Relaxed structures from a DFT study of Cl substituting for Ru at the coincidence interface of RuAl(110) with N-terminated TiN(111)

They can include metastable forms and reference structures, such as a clean host or a free molecule. Learned potentials proposed many of the starting structures, and made any amorphous part.

A slab (Al78ClN84Ru77Ti63), relaxed in r2SCAN with the first 68 atoms held:
303
Lattice="-2.9827 8.4365 0 -17.8964 -4.2182 0 0 0 32.23" pbc="T T F"
Ti -1.321 0.802 12.336
Ti -6.276 -0.769 12.412
Ti -9.238 -0.168 12.442
Ti -15.205 1.019 12.412
Ti -4.257 1.421 12.355
Ti -18.213 1.636 12.414
Ti -8.235 4.855 12.425
Ti -11.225 5.445 12.398
Ti -3.301 6.458 12.401
Ti -11.24 -2.417 12.469
Ti -17.233 -1.185 12.519
Ti -12.188 0.432 12.473
Ti -7.21 2.055 12.483
Ti -10.185 2.658 12.524
Ti -13.209 3.204 12.53
Ti -16.2 3.789 12.487
Ti -5.223 4.242 12.515
Ti -19.212 4.401 12.464
Ti -6.272 7.06 12.455
Ti -14.247 -1.791 12.582
Ti -2.273 3.633 12.556
N -3.921 3.05 13.396
N -17.866 3.3 13.392
N -6.909 3.782 13.394
N -1.998 5.39 13.387
N -2.969 8.17 13.4
N -2.942 0.342 13.499
N -0.981 2.365 13.473
N -14.887 2.618 13.476
N -9.933 4.431 13.505
N -4.916 5.973 13.455
N -12.853 -2.908 13.636
N -15.898 -2.361 13.563
N -10.828 -0.698 13.597
N -16.986 0.495 13.564
N -5.899 0.877 13.577
N -8.864 1.602 13.601
N -11.845 2.06 13.577
N -12.892 4.904 13.593
N -7.933 -1.406 13.687
N -13.88 -0.031 13.684
N -7.905 6.545 13.69
Ru -12.301 -0.96 15.003
Ru -15.267 -0.964 15.062
Ru -9.402 -0.799 15.101
Ru -6.415 -0.804 15.058
Al -1.974 1.276 15.077
Ru -9.4 3.31 15.141
Ru -12.399 3.364 15.148
Al -10.833 5.459 15.139
Al -16.813 -3.007 15.232
Ru -18.279 -0.886 15.155
Al -13.861 1.266 15.199
Al -10.934 1.277 15.225
Ru -6.46 3.392 15.242
Ru -6.472 7.604 15.171
Al -13.825 -3.034 15.338
Al -16.813 1.253 15.299
Al -7.927 1.266 15.298
Al -4.974 1.277 15.258
Ru -18.278 3.332 15.291
Ru -3.528 3.348 15.3
Ru -15.349 3.351 15.258
Al -13.794 5.417 15.286
Al -1.943 5.439 15.27
Al -7.901 5.463 15.307
Al -4.966 5.511 15.307
Ru -3.383 7.598 15.253
Cl -6.619 5.422 3.454
Ti -6.607 5.435 5.655
N -6.925 3.732 6.398
N -4.927 5.944 6.378
N -7.942 6.561 6.395
N -15.875 -2.294 6.545
N -2.959 0.317 6.504
N -16.868 0.517 6.541
N -5.921 0.937 6.544
N -0.971 2.53 6.522
N -3.948 3.134 6.519
N -17.863 3.334 6.537
N -9.905 4.334 6.543
N -1.974 5.337 6.521
N -2.973 8.149 6.519
N -12.888 -2.894 6.562
N -7.908 -1.289 6.55
N -10.893 -0.678 6.567
N -13.879 -0.086 6.562
N -8.904 1.548 6.563
N -11.891 2.126 6.57
N -14.874 2.727 6.56
N -12.889 4.934 6.564
Ti -4.602 -0.229 7.243
Ti -3.661 4.846 7.243
Ti -4.651 7.598 7.226
Ti -14.547 -3.406 7.301
Ti -17.541 -2.809 7.27
Ti -9.561 -1.798 7.302
Ti -12.545 -1.194 7.314
Ti -15.541 -0.595 7.297
Ti -18.538 0.015 7.274
Ti -7.577 0.42 7.299
Ti -10.548 1.024 7.324
Ti -13.546 1.612 7.316
Ti -2.621 2.021 7.273
Ti -16.538 2.219 7.286
Ti -5.617 2.669 7.256
Ti -19.535 2.822 7.259
Ti -8.533 3.271 7.269
Ti -11.563 3.823 7.317
Ti -14.547 4.426 7.315
Ti -9.533 6.03 7.255
N -17.192 -1.18 8.834
N -6.251 -0.776 8.795
N -9.248 -0.162 8.843
N -1.296 0.841 8.8
N -4.268 1.439 8.816
N -18.187 1.627 8.824
N -7.252 2.065 8.806
N -2.27 3.642 8.81
N -16.198 3.843 8.845
N -19.19 4.444 8.815
N -11.251 5.444 8.845
N -3.305 6.447 8.776
N -11.238 -2.384 8.86
N -14.212 -1.79 8.858
N -12.232 0.421 8.863
N -15.204 1.018 8.852
N -10.256 2.634 8.864
N -13.218 3.236 8.858
N -5.221 4.209 8.856
N -8.323 4.825 8.869
N -6.263 7.108 8.85
Ti -2.97 0.309 9.874
Ti -16.837 0.493 9.935
Ti -5.946 0.909 9.937
Ti -0.958 2.514 9.919
Ti -3.957 3.12 9.934
Ti -17.844 3.294 9.931
Ti -6.93 3.751 9.889
Ti -9.923 4.325 9.944
Ti -1.96 5.305 9.931
Ti -5.008 5.929 9.856
Ti -7.933 6.517 9.875
Ti -2.942 8.12 9.876
Ti -12.883 -2.906 9.994
Ti -15.858 -2.315 9.976
Ti -7.934 -1.311 9.959
Ti -10.869 -0.71 9.983
Ti -13.841 -0.126 9.979
Ti -8.911 1.521 9.998
Ti -11.895 2.106 9.995
Ti -14.868 2.706 9.967
Ti -12.901 4.938 9.97
N -17.523 -2.857 11.133
N -2.606 1.969 11.137
N -19.534 2.788 11.116
N -3.606 4.777 11.139
N -6.602 5.41 11.131
N -4.622 7.586 11.111
N -9.573 -1.835 11.204
N -12.56 -1.253 11.248
N -15.542 -0.674 11.23
N -4.621 -0.253 11.158
N -18.523 -0.061 11.173
N -7.58 0.374 11.203
N -10.565 0.979 11.226
N -13.554 1.544 11.211
N -16.538 2.159 11.171
N -5.602 2.582 11.157
N -8.587 3.197 11.19
N -11.577 3.766 11.213
N -14.534 4.357 11.219
N -17.512 4.994 11.194
N -9.569 6.009 11.161
Ru -15.32 1.199 17.249
Ru -12.369 1.202 17.227
Ru -0.473 1.225 17.233
Ru -9.417 5.469 17.229
Ru -15.368 -2.993 17.285
Al -16.83 -0.89 17.309
Al -13.864 -0.893 17.306
Al -10.889 -0.876 17.326
Al -7.871 -0.869 17.349
Al -4.926 -0.863 17.345
Ru -18.329 1.228 17.274
Ru -9.405 1.205 17.279
Ru -6.418 1.232 17.292
Ru -3.415 1.258 17.25
Al -13.822 3.341 17.312
Al -10.874 3.337 17.274
Al -7.936 3.341 17.344
Al -1.896 3.348 17.337
Ru -3.439 5.444 17.285
Ru -15.323 5.47 17.298
Ru -12.341 5.484 17.253
Ru -6.437 5.461 17.318
Al -4.969 7.561 17.328
Al -19.859 3.334 17.375
Al -16.819 3.338 17.383
Al -4.947 3.351 17.42
Al -16.868 -2.992 19.39
Al -13.86 -2.992 19.408
Ru -18.331 -0.879 19.413
Ru -15.355 -0.883 19.4
Ru -12.373 -0.878 19.41
Ru -9.393 -0.878 19.424
Ru -6.405 -0.87 19.434
Al -16.833 1.233 19.39
Al -13.854 1.23 19.391
Al -10.891 1.23 19.398
Al -7.906 1.231 19.42
Al -4.909 1.239 19.411
Al -1.938 1.234 19.392
Ru -18.341 3.344 19.431
Ru -15.335 3.34 19.413
Ru -12.358 3.338 19.384
Ru -9.404 3.341 19.407
Ru -6.433 3.339 19.449
Ru -3.418 3.336 19.446
Al -13.842 5.448 19.407
Al -4.931 5.445 19.426
Al -10.876 5.455 19.398
Al -7.919 5.454 19.415
Al -1.935 5.451 19.404
Ru -6.412 7.564 19.431
Ru -3.447 7.56 19.43
Ru -15.356 -2.99 21.52
Al -16.842 -0.883 21.518
Al -13.866 -0.882 21.514
Al -10.885 -0.877 21.521
Al -7.904 -0.873 21.529
Al -4.913 -0.877 21.546
Ru -18.328 1.23 21.517
Ru -15.353 1.228 21.517
Ru -12.377 1.227 21.52
Ru -9.397 1.231 21.526
Ru -6.409 1.229 21.536
Ru -3.425 1.237 21.531
Ru -0.446 1.23 21.521
Al -19.832 3.338 21.52
Al -16.836 3.339 21.512
Al -13.854 3.338 21.507
Al -10.892 3.339 21.514
Al -7.909 3.343 21.543
Al -4.928 3.344 21.543
Al -1.923 3.34 21.529
Ru -15.35 5.449 21.524
Ru -12.375 5.45 21.523
Ru -3.425 5.448 21.524
Ru -9.399 5.451 21.527
Al -4.929 7.555 21.546
Ru -6.417 5.45 21.566
Al -16.845 -2.991 23.621
Al -13.859 -2.988 23.624
Ru -18.327 -0.88 23.618
Ru -15.353 -0.884 23.61
Ru -12.378 -0.878 23.613
Ru -9.403 -0.877 23.622
Ru -6.417 -0.879 23.621
Al -19.816 1.228 23.611
Al -16.841 1.23 23.629
Al -13.869 1.228 23.626
Al -10.89 1.233 23.625
Al -7.917 1.23 23.637
Al -4.919 1.232 23.646
Al -1.919 1.233 23.638
Ru -18.327 3.34 23.61
Ru -15.352 3.339 23.608
Ru -12.383 3.338 23.611
Ru -9.407 3.345 23.614
Ru -3.419 3.343 23.617
Al -13.865 5.449 23.635
Al -4.898 5.447 23.631
Al -10.896 5.451 23.622
Al -7.926 5.452 23.635
Ru -3.416 7.551 23.614
Ru -6.415 3.352 23.69
Ru -6.408 7.549 23.69
Ru -18.304 -2.975 25.733
Ru -15.349 -2.982 25.716
Al -16.833 -0.864 25.703
Al -13.867 -0.878 25.702
Al -10.898 -0.892 25.706
Al -7.915 -0.845 25.706
Al -4.997 -0.827 25.7
Ru -18.342 1.227 25.721
Ru -15.356 1.238 25.725
Ru -12.384 1.223 25.722
Ru -9.427 1.217 25.735
Ru -3.405 1.187 25.732
Ru -6.43 1.275 25.732
Al -16.847 3.338 25.697
Al -13.864 3.344 25.7
Al -10.908 3.322 25.697
Al -7.987 3.307 25.694
Al -4.84 3.289 25.695
Al -1.919 3.307 25.702
Al -19.807 3.356 25.694
Ru -15.359 5.444 25.726
Ru -3.376 5.443 25.7
Ru -12.37 5.455 25.73
Ru -9.442 5.453 25.707
Al -4.833 7.591 25.695

A slab (Al78N84Ru78Ti63), relaxed in r2SCAN with the first 68 atoms held:
303
Lattice="-2.9827 8.4365 0 -17.8964 -4.2182 0 0 0 32.23" pbc="T T F"
Ti -1.321 0.802 12.336
Ti -6.276 -0.769 12.412
Ti -9.238 -0.168 12.442
Ti -15.205 1.019 12.412
Ti -4.257 1.421 12.355
Ti -18.213 1.636 12.414
Ti -8.235 4.855 12.425
Ti -11.225 5.445 12.398
Ti -3.301 6.458 12.401
Ti -11.24 -2.417 12.469
Ti -17.233 -1.185 12.519
Ti -12.188 0.432 12.473
Ti -7.21 2.055 12.483
Ti -10.185 2.658 12.524
Ti -13.209 3.204 12.53
Ti -16.2 3.789 12.487
Ti -5.223 4.242 12.515
Ti -19.212 4.401 12.464
Ti -6.272 7.06 12.455
Ti -14.247 -1.791 12.582
Ti -2.273 3.633 12.556
N -3.921 3.05 13.396
N -17.866 3.3 13.392
N -6.909 3.782 13.394
N -1.998 5.39 13.387
N -2.969 8.17 13.4
N -2.942 0.342 13.499
N -0.981 2.365 13.473
N -14.887 2.618 13.476
N -9.933 4.431 13.505
N -4.916 5.973 13.455
N -12.853 -2.908 13.636
N -15.898 -2.361 13.563
N -10.828 -0.698 13.597
N -16.986 0.495 13.564
N -5.899 0.877 13.577
N -8.864 1.602 13.601
N -11.845 2.06 13.577
N -12.892 4.904 13.593
N -7.933 -1.406 13.687
N -13.88 -0.031 13.684
N -7.905 6.545 13.69
Ru -12.301 -0.96 15.003
Ru -15.267 -0.964 15.062
Ru -9.402 -0.799 15.101
Ru -6.415 -0.804 15.058
Al -1.974 1.276 15.077
Ru -9.4 3.31 15.141
Ru -12.399 3.364 15.148
Al -10.833 5.459 15.139
Al -16.813 -3.007 15.232
Ru -18.279 -0.886 15.155
Al -13.861 1.266 15.199
Al -10.934 1.277 15.225
Ru -6.46 3.392 15.242
Ru -6.472 7.604 15.171
Al -13.825 -3.034 15.338
Al -16.813 1.253 15.299
Al -7.927 1.266 15.298
Al -4.974 1.277 15.258
Ru -18.278 3.332 15.291
Ru -3.528 3.348 15.3
Ru -15.349 3.351 15.258
Al -13.794 5.417 15.286
Al -1.943 5.439 15.27
Al -7.901 5.463 15.307
Al -4.966 5.511 15.307
Ru -3.383 7.598 15.253
Ti -6.607 5.429 5.776
N -6.922 3.744 6.4
N -4.946 5.936 6.38
N -7.928 6.547 6.399
N -15.878 -2.296 6.543
N -2.96 0.316 6.506
N -16.87 0.516 6.539
N -5.91 0.939 6.544
N -0.97 2.529 6.52
N -3.949 3.131 6.519
N -17.87 3.331 6.535
N -9.906 4.332 6.545
N -1.984 5.332 6.522
N -2.986 8.145 6.519
N -12.89 -2.896 6.559
N -7.9 -1.293 6.551
N -10.891 -0.68 6.564
N -13.88 -0.088 6.56
N -8.899 1.554 6.564
N -11.89 2.124 6.568
N -14.875 2.725 6.558
N -12.89 4.934 6.561
Ti -14.548 -3.407 7.305
Ti -17.537 -2.806 7.279
Ti -9.567 -1.8 7.31
Ti -12.548 -1.196 7.318
Ti -15.541 -0.596 7.301
Ti -4.596 -0.21 7.275
Ti -18.532 0.014 7.284
Ti -7.578 0.42 7.312
Ti -10.554 1.02 7.331
Ti -13.55 1.61 7.319
Ti -2.61 2.023 7.29
Ti -16.54 2.218 7.29
Ti -5.595 2.654 7.29
Ti -19.535 2.822 7.267
Ti -8.561 3.262 7.301
Ti -11.575 3.819 7.327
Ti -14.551 4.425 7.318
Ti -3.641 4.832 7.273
Ti -9.558 6.024 7.285
Ti -4.645 7.618 7.255
N -17.196 -1.181 8.825
N -6.251 -0.776 8.788
N -9.243 -0.161 8.835
N -1.303 0.838 8.788
N -15.203 1.018 8.846
N -4.275 1.438 8.8
N -18.19 1.627 8.817
N -7.252 2.063 8.803
N -2.279 3.643 8.796
N -16.198 3.843 8.838
N -19.194 4.442 8.808
N -11.243 5.447 8.834
N -3.31 6.446 8.77
N -6.266 7.11 8.847
N -11.234 -2.384 8.852
N -14.212 -1.79 8.852
N -12.228 0.422 8.856
N -10.247 2.636 8.853
N -13.214 3.236 8.851
N -5.222 4.205 8.852
N -8.323 4.824 8.867
Ti -2.973 0.304 9.891
Ti -16.836 0.492 9.938
Ti -0.961 2.512 9.927
Ti -3.957 3.117 9.948
Ti -17.842 3.294 9.933
Ti -6.93 3.749 9.901
Ti -1.957 5.306 9.938
Ti -5.009 5.928 9.867
Ti -7.935 6.517 9.89
Ti -2.94 8.119 9.885
Ti -12.881 -2.905 9.996
Ti -15.858 -2.314 9.979
Ti -7.933 -1.31 9.969
Ti -10.867 -0.711 9.987
Ti -13.839 -0.127 9.981
Ti -5.95 0.904 9.951
Ti -8.908 1.518 10.003
Ti -11.895 2.105 9.997
Ti -14.868 2.706 9.968
Ti -9.922 4.325 9.954
Ti -12.899 4.939 9.974
N -17.523 -2.857 11.132
N -2.607 1.971 11.136
N -19.534 2.788 11.117
N -3.608 4.777 11.139
N -6.601 5.409 11.135
N -4.623 7.586 11.111
N -9.573 -1.836 11.205
N -12.559 -1.253 11.247
N -15.541 -0.675 11.229
N -4.621 -0.254 11.161
N -18.525 -0.061 11.172
N -7.582 0.374 11.207
N -10.565 0.979 11.226
N -13.552 1.544 11.21
N -16.538 2.16 11.17
N -5.605 2.583 11.16
N -8.586 3.196 11.191
N -11.576 3.766 11.212
N -14.533 4.357 11.217
N -17.512 4.993 11.192
N -9.569 6.008 11.164
Ru -12.37 1.203 17.228
Ru -0.471 1.227 17.234
Ru -9.419 5.468 17.227
Ru -15.367 -2.992 17.287
Al -16.83 -0.887 17.312
Al -13.864 -0.892 17.309
Al -10.889 -0.875 17.329
Al -7.874 -0.868 17.346
Al -4.926 -0.862 17.34
Ru -18.328 1.23 17.277
Ru -15.32 1.201 17.251
Ru -9.407 1.205 17.278
Ru -6.418 1.232 17.292
Ru -3.415 1.259 17.25
Al -13.822 3.342 17.314
Al -10.877 3.336 17.274
Al -7.937 3.34 17.343
Al -1.893 3.35 17.334
Ru -3.437 5.449 17.284
Ru -15.323 5.47 17.3
Ru -12.342 5.484 17.254
Ru -6.437 5.462 17.318
Al -4.968 7.564 17.326
Al -19.857 3.337 17.374
Al -16.819 3.34 17.385
Al -4.947 3.353 17.415
Al -16.867 -2.988 19.391
Al -13.862 -2.989 19.412
Ru -18.333 -0.876 19.416
Ru -15.354 -0.88 19.405
Ru -12.373 -0.877 19.414
Ru -9.391 -0.877 19.427
Ru -6.407 -0.871 19.426
Al -16.835 1.235 19.396
Al -13.853 1.232 19.395
Al -10.891 1.23 19.4
Al -7.911 1.232 19.417
Al -4.907 1.241 19.405
Al -1.936 1.236 19.39
Ru -18.34 3.347 19.435
Ru -15.335 3.343 19.418
Ru -12.359 3.339 19.387
Ru -9.408 3.34 19.404
Ru -6.431 3.337 19.446
Ru -3.414 3.342 19.438
Al -13.841 5.449 19.413
Al -4.924 5.449 19.417
Al -10.877 5.454 19.404
Al -7.927 5.451 19.407
Al -1.934 5.456 19.41
Ru -6.415 7.566 19.427
Ru -3.444 7.565 19.426
Ru -15.36 -2.987 21.525
Al -16.843 -0.877 21.523
Al -13.866 -0.879 21.521
Al -10.883 -0.878 21.526
Al -7.901 -0.874 21.53
Al -4.919 -0.872 21.534
Ru -18.333 1.234 21.525
Ru -15.351 1.232 21.522
Ru -12.373 1.229 21.525
Ru -9.397 1.231 21.531
Ru -6.41 1.235 21.534
Ru -3.423 1.238 21.53
Ru -0.445 1.234 21.526
Al -19.836 3.34 21.524
Al -16.839 3.342 21.519
Al -13.851 3.34 21.513
Al -10.887 3.341 21.518
Al -7.918 3.342 21.531
Al -4.919 3.344 21.529
Al -1.927 3.346 21.53
Ru -15.351 5.45 21.528
Ru -12.369 5.451 21.531
Ru -9.395 5.454 21.534
Ru -6.417 5.451 21.532
Ru -3.429 5.452 21.531
Al -4.922 7.561 21.533
Al -16.848 -2.985 23.631
Al -13.865 -2.986 23.628
Ru -18.337 -0.876 23.621
Ru -15.355 -0.878 23.619
Ru -12.375 -0.879 23.621
Ru -9.393 -0.876 23.625
Ru -6.41 -0.873 23.628
Al -16.844 1.232 23.628
Al -13.863 1.231 23.63
Al -10.886 1.232 23.635
Al -7.904 1.233 23.635
Al -4.917 1.234 23.636
Al -1.933 1.234 23.636
Ru -18.336 3.341 23.617
Ru -15.352 3.341 23.615
Ru -12.374 3.342 23.619
Ru -9.397 3.341 23.624
Ru -6.413 3.342 23.624
Ru -3.426 3.344 23.623
Al -13.863 5.451 23.634
Al -10.883 5.452 23.639
Al -7.904 5.452 23.639
Al -4.921 5.452 23.634
Al -1.932 5.451 23.629
Ru -6.41 7.563 23.627
Ru -3.425 7.56 23.622
Ru -15.357 -2.986 25.722
Al -16.845 -0.874 25.706
Al -13.867 -0.876 25.706
Al -10.886 -0.877 25.71
Al -7.902 -0.875 25.713
Al -4.918 -0.879 25.713
Ru -18.336 1.235 25.722
Ru -15.355 1.237 25.723
Ru -12.376 1.232 25.728
Ru -9.394 1.231 25.73
Ru -6.408 1.233 25.728
Ru -3.425 1.233 25.729
Ru -0.441 1.233 25.727
Al -19.829 3.341 25.705
Al -16.846 3.343 25.702
Al -13.865 3.344 25.705
Al -10.887 3.342 25.709
Al -7.903 3.341 25.71
Al -4.917 3.342 25.709
Al -1.932 3.343 25.708
Ru -9.395 5.45 25.733
Ru -6.409 5.447 25.73
Ru -15.36 5.451 25.724
Ru -12.376 5.453 25.73
Ru -3.424 5.451 25.724
Al -4.916 7.559 25.71

A slab (Al78ClN84Ru77Ti63), relaxed in r2SCAN with the first 68 atoms held:
303
Lattice="-2.9827 8.4365 0 -17.8964 -4.2182 0 0 0 32.23" pbc="T T F"
Ti -1.321 0.802 12.336
Ti -6.276 -0.769 12.412
Ti -9.238 -0.168 12.442
Ti -15.205 1.019 12.412
Ti -4.257 1.421 12.355
Ti -18.213 1.636 12.414
Ti -8.235 4.855 12.425
Ti -11.225 5.445 12.398
Ti -3.301 6.458 12.401
Ti -11.24 -2.417 12.469
Ti -17.233 -1.185 12.519
Ti -12.188 0.432 12.473
Ti -7.21 2.055 12.483
Ti -10.185 2.658 12.524
Ti -13.209 3.204 12.53
Ti -16.2 3.789 12.487
Ti -5.223 4.242 12.515
Ti -19.212 4.401 12.464
Ti -6.272 7.06 12.455
Ti -14.247 -1.791 12.582
Ti -2.273 3.633 12.556
N -3.921 3.05 13.396
N -17.866 3.3 13.392
N -6.909 3.782 13.394
N -1.998 5.39 13.387
N -2.969 8.17 13.4
N -2.942 0.342 13.499
N -0.981 2.365 13.473
N -14.887 2.618 13.476
N -9.933 4.431 13.505
N -4.916 5.973 13.455
N -12.853 -2.908 13.636
N -15.898 -2.361 13.563
N -10.828 -0.698 13.597
N -16.986 0.495 13.564
N -5.899 0.877 13.577
N -8.864 1.602 13.601
N -11.845 2.06 13.577
N -12.892 4.904 13.593
N -7.933 -1.406 13.687
N -13.88 -0.031 13.684
N -7.905 6.545 13.69
Ru -12.301 -0.96 15.003
Ru -15.267 -0.964 15.062
Ru -9.402 -0.799 15.101
Ru -6.415 -0.804 15.058
Al -1.974 1.276 15.077
Ru -9.4 3.31 15.141
Ru -12.399 3.364 15.148
Al -10.833 5.459 15.139
Al -16.813 -3.007 15.232
Ru -18.279 -0.886 15.155
Al -13.861 1.266 15.199
Al -10.934 1.277 15.225
Ru -6.46 3.392 15.242
Ru -6.472 7.604 15.171
Al -13.825 -3.034 15.338
Al -16.813 1.253 15.299
Al -7.927 1.266 15.298
Al -4.974 1.277 15.258
Ru -18.278 3.332 15.291
Ru -3.528 3.348 15.3
Ru -15.349 3.351 15.258
Al -13.794 5.417 15.286
Al -1.943 5.439 15.27
Al -7.901 5.463 15.307
Al -4.966 5.511 15.307
Ru -3.383 7.598 15.253
Cl -4.609 7.649 3.446
Ti -4.607 7.653 5.646
N -2.964 0.339 6.385
N -4.93 5.947 6.383
N -2.933 8.157 6.383
N -7.923 -1.29 6.547
N -16.874 0.514 6.546
N -5.924 0.925 6.529
N -0.957 2.528 6.515
N -3.922 3.15 6.533
N -17.873 3.329 6.54
N -6.916 3.757 6.535
N -9.913 4.335 6.547
N -1.95 5.34 6.519
N -7.918 6.547 6.519
N -12.9 -2.9 6.562
N -15.892 -2.301 6.552
N -10.907 -0.686 6.562
N -13.892 -0.091 6.564
N -8.911 1.529 6.556
N -11.899 2.118 6.567
N -14.883 2.723 6.562
N -12.9 4.933 6.56
Ti -17.569 -2.847 7.249
Ti -4.567 -0.19 7.229
Ti -2.604 1.984 7.236
Ti -19.563 2.834 7.232
Ti -3.63 4.881 7.245
Ti -6.547 5.477 7.239
Ti -14.561 -3.41 7.306
Ti -9.577 -1.802 7.3
Ti -12.559 -1.201 7.313
Ti -15.551 -0.606 7.305
Ti -18.527 0.01 7.293
Ti -7.576 0.414 7.293
Ti -10.56 1.013 7.319
Ti -13.555 1.607 7.314
Ti -16.548 2.219 7.293
Ti -5.585 2.635 7.274
Ti -8.567 3.235 7.295
Ti -11.568 3.82 7.307
Ti -14.556 4.424 7.314
Ti -9.576 6.033 7.288
N -17.188 -1.173 8.84
N -6.284 -0.769 8.823
N -9.257 -0.166 8.846
N -1.28 0.887 8.845
N -4.259 1.427 8.779
N -18.17 1.62 8.835
N -7.256 2.042 8.828
N -2.259 3.65 8.823
N -16.201 3.842 8.845
N -5.262 4.275 8.772
N -19.208 4.439 8.793
N -8.272 4.843 8.826
N -11.243 5.445 8.838
N -6.335 7.037 8.849
N -11.24 -2.387 8.858
N -14.216 -1.791 8.858
N -12.233 0.42 8.861
N -15.201 1.017 8.856
N -10.244 2.635 8.854
N -13.217 3.235 8.858
N -3.22 6.409 8.851
Ti -2.924 0.279 9.804
Ti -2.962 8.115 9.814
Ti -16.833 0.496 9.94
Ti -5.956 0.9 9.927
Ti -0.965 2.522 9.918
Ti -3.939 3.113 9.937
Ti -17.843 3.289 9.937
Ti -9.914 4.325 9.944
Ti -1.961 5.318 9.925
Ti -4.978 5.951 9.867
Ti -7.961 6.53 9.938
Ti -12.888 -2.909 9.992
Ti -15.872 -2.312 9.98
Ti -7.94 -1.308 9.962
Ti -10.871 -0.713 9.982
Ti -13.839 -0.127 9.977
Ti -8.911 1.517 9.995
Ti -11.894 2.108 9.994
Ti -14.866 2.705 9.968
Ti -6.926 3.727 9.951
Ti -12.899 4.933 9.968
N -17.519 -2.856 11.137
N -2.619 1.966 11.12
N -5.595 2.586 11.148
N -19.527 2.791 11.122
N -3.612 4.77 11.137
N -6.593 5.406 11.147
N -4.628 7.594 11.093
N -9.577 -1.838 11.205
N -12.561 -1.254 11.248
N -15.539 -0.677 11.232
N -4.619 -0.249 11.159
N -18.507 -0.064 11.192
N -7.58 0.373 11.208
N -10.567 0.978 11.226
N -13.551 1.544 11.21
N -16.537 2.163 11.173
N -8.588 3.196 11.188
N -11.571 3.766 11.206
N -14.533 4.358 11.217
N -17.514 4.993 11.192
N -9.579 6.004 11.17
Ru -15.32 1.199 17.248
Ru -12.369 1.202 17.227
Ru -0.473 1.225 17.233
Ru -9.417 5.468 17.229
Ru -15.368 -2.994 17.286
Al -16.831 -0.89 17.309
Al -13.864 -0.893 17.307
Al -10.889 -0.876 17.327
Al -7.87 -0.869 17.349
Al -4.926 -0.863 17.345
Ru -18.329 1.227 17.274
Ru -9.406 1.204 17.278
Ru -6.418 1.231 17.292
Ru -3.415 1.258 17.25
Al -13.822 3.341 17.312
Al -10.874 3.336 17.274
Al -7.935 3.34 17.345
Al -1.896 3.348 17.337
Ru -3.438 5.444 17.286
Ru -15.323 5.469 17.298
Ru -12.341 5.483 17.253
Ru -6.436 5.461 17.319
Al -4.969 7.561 17.328
Al -19.859 3.335 17.374
Al -16.819 3.338 17.382
Al -4.947 3.351 17.42
Al -16.868 -2.993 19.39
Al -13.86 -2.992 19.409
Ru -18.331 -0.88 19.413
Ru -15.355 -0.884 19.401
Ru -12.372 -0.879 19.41
Ru -9.393 -0.878 19.424
Ru -6.404 -0.87 19.434
Al -16.833 1.233 19.389
Al -13.854 1.23 19.391
Al -10.89 1.229 19.398
Al -7.906 1.23 19.42
Al -4.909 1.238 19.411
Al -1.938 1.234 19.392
Ru -18.341 3.343 19.431
Ru -15.335 3.34 19.413
Ru -12.358 3.337 19.384
Ru -9.404 3.34 19.408
Ru -6.433 3.338 19.449
Ru -3.417 3.336 19.447
Al -13.842 5.447 19.407
Al -4.931 5.444 19.426
Al -10.876 5.454 19.398
Al -7.919 5.453 19.415
Al -1.935 5.451 19.404
Ru -6.411 7.564 19.431
Ru -3.447 7.56 19.43
Ru -15.356 -2.991 21.52
Al -16.842 -0.884 21.518
Al -13.866 -0.884 21.514
Al -10.884 -0.879 21.521
Al -7.904 -0.875 21.529
Al -4.912 -0.879 21.546
Ru -18.328 1.229 21.517
Ru -15.353 1.227 21.518
Ru -12.377 1.226 21.52
Ru -9.396 1.229 21.526
Ru -6.408 1.228 21.536
Ru -3.424 1.236 21.531
Ru -0.446 1.229 21.521
Al -19.832 3.337 21.52
Al -16.836 3.338 21.512
Al -13.853 3.336 21.507
Al -10.892 3.337 21.514
Al -7.908 3.342 21.543
Al -4.928 3.343 21.543
Al -1.923 3.339 21.53
Ru -15.349 5.448 21.524
Ru -12.374 5.448 21.524
Ru -9.399 5.449 21.527
Ru -3.424 5.447 21.524
Al -4.929 7.553 21.546
Ru -6.416 5.449 21.566
Al -16.845 -2.992 23.621
Al -13.859 -2.989 23.624
Ru -18.327 -0.881 23.619
Ru -15.353 -0.885 23.611
Ru -12.377 -0.88 23.613
Ru -9.402 -0.878 23.622
Ru -6.416 -0.881 23.621
Al -19.816 1.227 23.612
Al -16.841 1.228 23.63
Al -13.869 1.227 23.627
Al -10.889 1.231 23.625
Al -7.916 1.228 23.637
Al -4.918 1.231 23.646
Al -1.919 1.232 23.638
Ru -18.327 3.339 23.61
Ru -15.352 3.337 23.608
Ru -12.383 3.336 23.612
Ru -9.406 3.344 23.615
Ru -3.419 3.342 23.617
Al -13.865 5.447 23.635
Al -10.895 5.449 23.622
Al -4.898 5.446 23.631
Al -7.926 5.45 23.635
Ru -3.416 7.55 23.614
Ru -6.415 3.351 23.69
Ru -6.407 7.548 23.69
Ru -18.304 -2.977 25.733
Ru -15.349 -2.984 25.716
Al -16.833 -0.865 25.703
Al -13.866 -0.88 25.702
Al -10.897 -0.895 25.706
Al -7.914 -0.847 25.706
Al -4.996 -0.829 25.7
Ru -18.342 1.226 25.721
Ru -15.355 1.236 25.725
Ru -12.383 1.221 25.722
Ru -9.427 1.214 25.735
Ru -3.405 1.186 25.731
Ru -6.43 1.273 25.732
Al -16.847 3.336 25.697
Al -13.864 3.342 25.7
Al -10.907 3.32 25.698
Al -7.986 3.305 25.695
Al -4.841 3.287 25.696
Al -1.92 3.306 25.702
Al -19.807 3.354 25.694
Ru -15.359 5.442 25.726
Ru -3.377 5.442 25.7
Ru -12.369 5.453 25.73
Ru -9.44 5.451 25.708
Al -4.833 7.589 25.696
